Relaxed structures: P-3m1 Sc2C(10-10) on Fm-3m CaO(100)

3 cells of Sc2C(10-10) on 5 of CaO(100), with [1-210] along [011]; the film is strained by +2.0% and +0.1% in the plane and −0.3% along its normal. The learned potential PET-MAD placed the film on the substrate, for up to three pairs of terminations. DFT then relaxed up to 6 Å on each side of the interface, with the rest of the substrate held and the rest of the film rigid, and the same atoms of each slab alone.

The interface (12 C, 40 Ca, 40 O and 24 Sc atoms), relaxed in r2SCAN+rVV10:
116
Lattice="3.3892 0 0 0 16.9459 0 0 0 43.2" pbc="T T F"
Ca 1.695 1.692 7.18
O 3.389 3.386 7.211
Ca 1.695 5.081 7.18
O 3.389 6.775 7.211
Ca 1.695 8.47 7.18
O 3.389 10.165 7.211
Ca 1.695 11.859 7.18
O 3.389 13.554 7.211
Ca 1.695 15.248 7.18
O 3.389 16.943 7.211
Ca 0.001 -0.001 9.546
Ca 0.001 3.388 9.546
Ca 0.001 6.777 9.546
Ca 0.001 10.166 9.546
Ca 0.001 13.556 9.546
O 1.694 1.694 9.556
O 1.694 5.084 9.556
O 1.694 8.473 9.556
O 1.694 11.862 9.556
O 1.694 15.251 9.556
O 0 0 11.938
Ca 1.695 1.695 11.938
O 0 3.389 11.938
Ca 1.695 5.084 11.938
O 0 6.778 11.938
Ca 1.695 8.473 11.938
O 0 10.168 11.938
Ca 1.695 11.862 11.938
O 0 13.557 11.938
Ca 1.695 15.251 11.938
Ca 0 0 14.334
O 1.695 1.695 14.334
Ca 0 3.389 14.334
O 1.695 5.084 14.334
Ca 0 6.778 14.334
O 1.695 8.473 14.334
Ca 0 10.168 14.334
O 1.695 11.862 14.334
Ca 0 13.557 14.334
O 1.695 15.251 14.334
O 0 0 16.731
Ca 1.695 1.695 16.731
O 0 3.389 16.731
Ca 1.695 5.084 16.731
O 0 6.778 16.731
Ca 1.695 8.473 16.731
O 0 10.168 16.731
Ca 1.695 11.862 16.731
O 0 13.557 16.731
Ca 1.695 15.251 16.731
Ca 0 0 19.127
O 1.695 1.695 19.127
Ca 0 3.389 19.127
O 1.695 5.084 19.127
Ca 0 6.778 19.127
O 1.695 8.473 19.127
Ca 0 10.168 19.127
O 1.695 11.862 19.127
Ca 0 13.557 19.127
O 1.695 15.251 19.127
Ca 1.695 8.525 21.445
Ca 1.695 15.236 21.449
O 0 0.03 21.525
Ca 1.695 5.062 21.542
O 0 6.765 21.475
O 0 10.193 21.516
Ca 1.695 11.852 21.541
O 0 13.525 21.507
Ca 1.695 1.693 21.598
O 0 3.384 21.645
Ca 0 6.943 23.734
O 1.695 8.474 23.707
O 1.695 15.183 23.68
Ca 0 13.635 23.891
Ca 0 16.716 23.907
O 1.695 5.224 23.959
Ca 0 10.043 24.026
O 1.695 11.875 24.037
O 1.695 1.622 24.179
Ca 0 3.42 24.195
Sc 1.695 5.645 25.994
Sc 1.695 11.832 26.094
Sc 1.695 0.986 26.198
C 0 16.547 26.598
C 0 4.473 26.695
C 0 10.503 26.672
Sc 1.694 15.098 27.293
Sc 1.695 9.125 27.477
Sc 1.695 3.396 27.833
Sc 0 5.87 28.682
Sc 0 11.493 28.719
Sc 0 0.326 28.76
C 1.695 10.207 29.509
C 1.695 15.908 29.461
C 1.695 4.626 29.584
Sc 0 8.959 30.449
Sc 0 14.642 30.365
Sc 0 3.318 30.515
Sc 1.695 0.072 31.489
Sc 1.695 5.721 31.489
Sc 1.695 11.37 31.489
C 0 4.495 32.427
C 0 10.143 32.427
C 0 15.792 32.427
Sc 1.695 3.189 33.31
Sc 1.695 8.838 33.31
Sc 1.695 14.486 33.31
Sc 0.001 5.586 34.407
Sc 0.001 11.235 34.407
Sc 0.001 16.883 34.407
C 1.693 4.242 35.269
C 1.693 9.891 35.269
C 1.693 15.54 35.269
Sc 3.386 3.118 36.018
Sc 3.386 8.766 36.018
Sc 3.386 14.415 36.018

The strained slab of P-3m1 Sc2C(10-10) alone (12 C and 24 Sc atoms), relaxed in r2SCAN+rVV10:
36
Lattice="3.3892 0 0 0 16.9459 0 0 0 24" pbc="T T F"
Sc 1.707 0.415 6.942
Sc 1.706 6.066 6.943
Sc 1.706 11.713 6.942
C 0.012 4.951 7.707
C 0.012 10.599 7.706
C 0.012 16.247 7.706
Sc 1.708 3.593 8.568
Sc 1.707 9.241 8.568
Sc 1.708 14.889 8.568
Sc 0.013 0.358 9.679
Sc 0.013 6.007 9.679
Sc 0.013 11.655 9.679
C 1.708 4.712 10.537
C 1.708 10.36 10.536
C 1.708 16.009 10.537
Sc 0.014 3.456 11.46
Sc 0.014 9.104 11.46
Sc 0.014 14.753 11.46
Sc 1.709 0.203 12.492
Sc 1.709 5.852 12.492
Sc 1.709 11.5 12.492
C 0.014 4.625 13.43
C 0.014 10.274 13.43
C 0.014 15.923 13.43
Sc 1.709 3.32 14.313
Sc 1.709 8.968 14.313
Sc 1.709 14.617 14.313
Sc 0.016 0.068 15.409
Sc 0.016 5.717 15.409
Sc 0.016 11.366 15.409
C 1.707 4.373 16.272
C 1.707 10.022 16.272
C 1.707 15.671 16.272
Sc 0.012 3.248 17.021
Sc 0.012 8.897 17.021
Sc 0.012 14.546 17.021
